Relaxed structures from a DFT study of N2O adsorbed on hydroxylated bixbyite Y2O3(111), with 3.1 bridging OH per nm²

They can include metastable forms and reference structures, such as a clean host or a free molecule. Learned potentials proposed many of the starting structures, and made any amorphous part.

A slab (H12N2O79Y48), relaxed in r2SCAN+rVV10 with the first 49 atoms held:
141
Lattice="14.9658 0 0 -7.4829 12.9608 0 0 0 28" pbc="T T F"
H -1.825 3.313 5.002
H 5.525 9.718 5.001
H -3.696 12.884 5
H 0.259 6.599 5.153
H -1.896 9.438 5.152
H 1.629 9.884 5.155
O -1.912 3.443 5.949
O 5.454 9.578 5.948
O -3.539 12.895 5.947
O 0.044 6.606 6.089
O -1.782 9.615 6.089
O 1.737 9.692 6.09
O 3.625 6.319 6.573
O -3.821 6.657 6.573
O 0.195 12.936 6.573
O 10.947 0.073 6.771
O 9.253 3.142 6.771
O 2.075 3.438 6.77
O 5.58 3.372 6.772
O 7.615 6.438 6.772
O 9.425 9.44 6.77
Y -1.958 5.545 7.085
Y 3.656 8.487 7.086
Y -1.699 11.879 7.085
Y 3.739 2.058 7.239
Y 7.326 2.067 7.162
Y 11.31 2.204 7.24
Y 9.509 5.306 7.162
Y 5.612 5.577 7.162
Y 7.397 8.688 7.24
Y 1.765 5.472 7.426
Y -0.001 8.637 7.362
Y -3.624 8.691 7.426
Y 1.857 11.748 7.427
Y 0.221 2.395 7.503
Y -5.519 11.567 7.505
Y 5.295 11.95 7.504
O 1.839 0.818 7.775
O 13.335 1.179 7.775
O 7.274 10.954 7.776
O 5.481 0.798 8.087
O 11.531 4.343 8.086
O -0.264 4.528 8.118
O 5.435 7.81 8.087
O 3.69 10.464 8.118
O -3.429 10.92 8.118
O -1.657 7.545 8.301
O 1.773 7.75 8.301
O -0.12 10.617 8.302
O 7.572 2.314 9.307
O 5.702 5.242 9.308
O 9.174 5.395 9.308
O 11.026 1.927 9.476
O 3.64 2.444 9.477
O 7.78 8.581 9.477
O 2.042 5.157 9.644
O -4.036 8.607 9.644
O 1.993 12.149 9.643
O 0.229 2.148 9.732
O -5.736 11.683 9.734
O 5.506 12.08 9.733
Y 2.1 0.945 10.11
Y 13.094 1.342 10.11
Y 7.252 10.662 10.112
Y 5.616 1.341 10.189
Y 10.994 4.19 10.188
Y 5.836 7.42 10.189
Y 0.003 4.321 10.325
Y -3.743 10.79 10.325
Y 3.737 10.8 10.321
Y 7.482 4.317 10.36
Y 9.131 1.216 10.485
Y 3.971 4.441 10.485
Y 1.871 7.291 10.539
Y 9.345 7.295 10.483
Y -2.101 7.688 10.543
Y 0.228 10.938 10.533
O -0.229 6.486 10.915
O 1.976 9.518 10.907
O -1.749 9.909 10.91
O 4.023 0.02 11.006
O 12.93 3.468 11.007
O 5.49 9.457 11.008
O 7.189 0.062 11.185
O 11.32 6.192 11.187
O 3.94 6.703 11.189
O 5.785 3.228 11.392
O 9.275 3.392 11.392
O 7.387 6.33 11.391
O 13.182 0.862 12.348
O 1.641 1.103 12.348
O 7.619 10.978 12.349
O 0.271 4.116 12.533
O -4.046 10.656 12.538
O 3.776 11.132 12.528
O 9.537 0.829 12.583
O 3.435 4.282 12.581
O 9.474 7.838 12.578
O 1.634 7.465 12.862
O -1.836 7.815 12.887
O 0.203 10.652 12.85
Y 2.183 9.66 13.141
Y -1.963 10.037 13.148
Y -1.762 3.149 13.213
Y -0.209 6.228 13.159
Y 5.625 9.852 13.215
Y -3.873 12.904 13.212
Y 7.481 12.955 13.286
Y 3.652 6.427 13.426
Y -3.749 6.574 13.424
Y 0.088 12.912 13.421
Y 9.357 3.051 13.543
Y 5.449 3.328 13.543
Y 7.64 6.57 13.542
Y 11.318 0.143 13.572
Y 1.954 3.08 13.573
Y 9.173 9.719 13.572
O 7.351 2.195 13.925
O -2.08 5.186 13.861
O 9.387 5.262 13.924
O 5.707 5.496 13.923
O 4.01 8.57 13.878
O -1.947 12.168 13.855
O 3.81 1.966 14.095
O 11.354 2.307 14.101
O 7.278 8.669 14.095
O -0.049 2.027 14.563
O 5.744 11.897 14.562
O -5.702 11.979 14.563
O 1.918 5.19 14.7
O -3.972 8.672 14.733
O 2.026 11.974 14.7
H -0.282 2.036 15.495
H 5.853 11.69 15.494
H -5.577 12.179 15.494
H 1.792 5.347 15.639
O -0.26 7.196 15.748
H -3.846 8.724 15.683
H 1.958 11.85 15.65
N -0.641 8.313 15.778
N -0.997 9.38 15.799

A slab (H12N2O79Y48), relaxed in r2SCAN+rVV10 with the first 49 atoms held:
141
Lattice="14.9658 0 0 -7.4829 12.9608 0 0 0 28" pbc="T T F"
H -1.825 3.313 5.002
H 5.525 9.718 5.001
H -3.696 12.884 5
H 0.259 6.599 5.153
H -1.896 9.438 5.152
H 1.629 9.884 5.155
O -1.912 3.443 5.949
O 5.454 9.578 5.948
O -3.539 12.895 5.947
O 0.044 6.606 6.089
O -1.782 9.615 6.089
O 1.737 9.692 6.09
O 3.625 6.319 6.573
O -3.821 6.657 6.573
O 0.195 12.936 6.573
O 10.947 0.073 6.771
O 9.253 3.142 6.771
O 2.075 3.438 6.77
O 5.58 3.372 6.772
O 7.615 6.438 6.772
O 9.425 9.44 6.77
Y -1.958 5.545 7.085
Y 3.656 8.487 7.086
Y -1.699 11.879 7.085
Y 3.739 2.058 7.239
Y 7.326 2.067 7.162
Y 11.31 2.204 7.24
Y 9.509 5.306 7.162
Y 5.612 5.577 7.162
Y 7.397 8.688 7.24
Y 1.765 5.472 7.426
Y -0.001 8.637 7.362
Y -3.624 8.691 7.426
Y 1.857 11.748 7.427
Y 0.221 2.395 7.503
Y -5.519 11.567 7.505
Y 5.295 11.95 7.504
O 1.839 0.818 7.775
O 13.335 1.179 7.775
O 7.274 10.954 7.776
O 5.481 0.798 8.087
O 11.531 4.343 8.086
O -0.264 4.528 8.118
O 5.435 7.81 8.087
O 3.69 10.464 8.118
O -3.429 10.92 8.118
O -1.657 7.545 8.301
O 1.773 7.75 8.301
O -0.12 10.617 8.302
O 7.57 2.314 9.307
O 5.704 5.242 9.307
O 9.175 5.398 9.308
O 11.026 1.928 9.476
O 3.641 2.442 9.476
O 7.781 8.582 9.478
O 2.045 5.152 9.641
O -4.035 8.609 9.645
O 1.991 12.146 9.645
O 0.228 2.146 9.732
O -5.736 11.684 9.734
O 5.503 12.081 9.735
Y 2.101 0.945 10.11
Y 13.092 1.343 10.111
Y 7.252 10.664 10.112
Y 5.618 1.339 10.189
Y 10.993 4.192 10.188
Y 5.839 7.421 10.189
Y 0.004 4.318 10.321
Y -3.741 10.793 10.324
Y 3.733 10.802 10.327
Y 7.483 4.318 10.359
Y 9.13 1.216 10.481
Y 3.974 4.438 10.484
Y 1.878 7.285 10.529
Y 9.347 7.296 10.487
Y -2.101 7.689 10.539
Y 0.228 10.932 10.544
O -0.227 6.483 10.905
O 1.973 9.512 10.905
O -1.749 9.912 10.918
O 4.023 0.024 11.008
O 12.931 3.471 11.007
O 5.489 9.461 11.009
O 7.188 0.056 11.187
O 11.322 6.193 11.19
O 3.947 6.696 11.183
O 5.785 3.227 11.391
O 9.274 3.394 11.39
O 7.389 6.332 11.392
O 13.183 0.868 12.349
O 1.641 1.107 12.349
O 7.618 10.982 12.35
O 0.273 4.117 12.527
O -4.053 10.665 12.532
O 3.762 11.128 12.545
O 9.536 0.834 12.573
O 3.435 4.28 12.583
O 9.478 7.84 12.583
O 1.647 7.443 12.839
O -1.826 7.81 12.865
O 0.209 10.638 12.892
Y -0.204 6.232 13.14
Y 2.188 9.622 13.141
Y -1.761 3.156 13.214
Y 5.627 9.856 13.216
Y -1.985 10.024 13.157
Y -3.873 12.907 13.214
Y 7.479 12.959 13.287
Y 3.659 6.419 13.418
Y -3.738 6.58 13.427
Y 0.089 12.919 13.428
Y 9.356 3.055 13.541
Y 5.449 3.326 13.542
Y 7.644 6.572 13.543
Y 11.31 0.153 13.575
Y 1.95 3.08 13.572
Y 9.175 9.724 13.573
O 7.348 2.198 13.922
O -2.063 5.197 13.876
O 9.394 5.266 13.923
O 5.712 5.491 13.924
O 4.026 8.554 13.863
O -1.949 12.162 13.863
O 3.807 1.969 14.101
O 11.354 2.32 14.093
O 7.282 8.672 14.096
O -0.049 2.032 14.563
O 5.742 11.903 14.564
O -5.701 11.983 14.563
O 1.874 5.214 14.698
O -3.934 8.705 14.695
O 2.001 12.12 14.755
H -0.283 2.042 15.495
H 5.853 11.697 15.496
H -5.575 12.18 15.495
H 1.801 5.335 15.648
H -3.719 8.755 15.629
O 1.237 9.134 15.672
H 1.984 11.979 15.705
N 0.094 9.413 15.78
N -0.997 9.67 15.878

A slab (H12N2O79Y48), relaxed in r2SCAN+rVV10 with the first 49 atoms held:
141
Lattice="14.9658 0 0 -7.4829 12.9608 0 0 0 28" pbc="T T F"
H -1.825 3.313 5.002
H 5.525 9.718 5.001
H -3.696 12.884 5
H 0.259 6.599 5.153
H -1.896 9.438 5.152
H 1.629 9.884 5.155
O -1.912 3.443 5.949
O 5.454 9.578 5.948
O -3.539 12.895 5.947
O 0.044 6.606 6.089
O -1.782 9.615 6.089
O 1.737 9.692 6.09
O 3.625 6.319 6.573
O -3.821 6.657 6.573
O 0.195 12.936 6.573
O 10.947 0.073 6.771
O 9.253 3.142 6.771
O 2.075 3.438 6.77
O 5.58 3.372 6.772
O 7.615 6.438 6.772
O 9.425 9.44 6.77
Y -1.958 5.545 7.085
Y 3.656 8.487 7.086
Y -1.699 11.879 7.085
Y 3.739 2.058 7.239
Y 7.326 2.067 7.162
Y 11.31 2.204 7.24
Y 9.509 5.306 7.162
Y 5.612 5.577 7.162
Y 7.397 8.688 7.24
Y 1.765 5.472 7.426
Y -0.001 8.637 7.362
Y -3.624 8.691 7.426
Y 1.857 11.748 7.427
Y 0.221 2.395 7.503
Y -5.519 11.567 7.505
Y 5.295 11.95 7.504
O 1.839 0.818 7.775
O 13.335 1.179 7.775
O 7.274 10.954 7.776
O 5.481 0.798 8.087
O 11.531 4.343 8.086
O -0.264 4.528 8.118
O 5.435 7.81 8.087
O 3.69 10.464 8.118
O -3.429 10.92 8.118
O -1.657 7.545 8.301
O 1.773 7.75 8.301
O -0.12 10.617 8.302
O 7.571 2.313 9.308
O 5.7 5.242 9.309
O 9.173 5.396 9.308
O 11.025 1.926 9.478
O 3.64 2.444 9.478
O 7.781 8.581 9.478
O 2.045 5.157 9.643
O -4.037 8.606 9.644
O 1.99 12.15 9.643
O 0.229 2.147 9.733
O -5.736 11.685 9.735
O 5.505 12.081 9.733
Y 2.1 0.946 10.114
Y 13.093 1.342 10.111
Y 7.252 10.664 10.112
Y 5.616 1.342 10.188
Y 10.992 4.188 10.188
Y 5.838 7.421 10.189
Y 0.005 4.321 10.324
Y -3.741 10.79 10.323
Y 3.735 10.801 10.323
Y 7.482 4.317 10.358
Y 9.129 1.215 10.488
Y 3.97 4.441 10.49
Y 1.875 7.294 10.535
Y 9.346 7.294 10.487
Y -2.101 7.683 10.538
Y 0.225 10.936 10.536
O -0.223 6.484 10.912
O 1.974 9.522 10.907
O -1.752 9.906 10.911
O 4.025 0.022 11.009
O 12.93 3.47 11.007
O 5.491 9.458 11.009
O 7.185 0.06 11.189
O 11.319 6.188 11.189
O 3.943 6.701 11.19
O 5.784 3.23 11.392
O 9.272 3.391 11.393
O 7.388 6.33 11.393
O 13.184 0.863 12.349
O 7.621 10.981 12.349
O 1.644 1.109 12.357
O 0.273 4.116 12.529
O -4.048 10.658 12.529
O 3.774 11.133 12.529
O 9.532 0.828 12.586
O 3.434 4.283 12.592
O 9.48 7.836 12.585
O 1.64 7.47 12.846
O -1.835 7.803 12.858
O 0.196 10.646 12.855
Y 2.179 9.66 13.145
Y -1.974 10.014 13.148
Y -1.763 3.155 13.213
Y -0.2 6.236 13.154
Y 5.626 9.854 13.215
Y -3.868 12.899 13.213
Y 7.482 12.958 13.291
Y 3.649 6.435 13.423
Y -3.736 6.576 13.424
Y 0.083 12.905 13.425
Y 9.353 3.051 13.544
Y 5.45 3.33 13.54
Y 7.643 6.571 13.544
Y 11.317 0.145 13.572
Y 1.945 3.091 13.586
Y 9.177 9.724 13.568
O 7.345 2.192 13.927
O -2.064 5.194 13.874
O 9.391 5.263 13.926
O 5.707 5.496 13.927
O 4.012 8.572 13.875
O -1.95 12.147 13.875
O 3.813 1.964 14.109
O 11.351 2.312 14.095
O 7.282 8.671 14.094
O -0.06 2.027 14.559
O 5.742 11.898 14.562
O -5.702 11.978 14.562
O 1.844 5.247 14.674
O -3.909 8.722 14.699
O 2.023 11.982 14.7
H -0.279 2.074 15.493
H 5.852 11.692 15.494
H -5.518 12.117 15.495
H 1.776 5.31 15.63
H -3.756 8.735 15.647
H 1.958 11.841 15.648
N 2.289 2.618 16.675
N 2.771 1.605 16.776
O 3.262 0.543 16.885
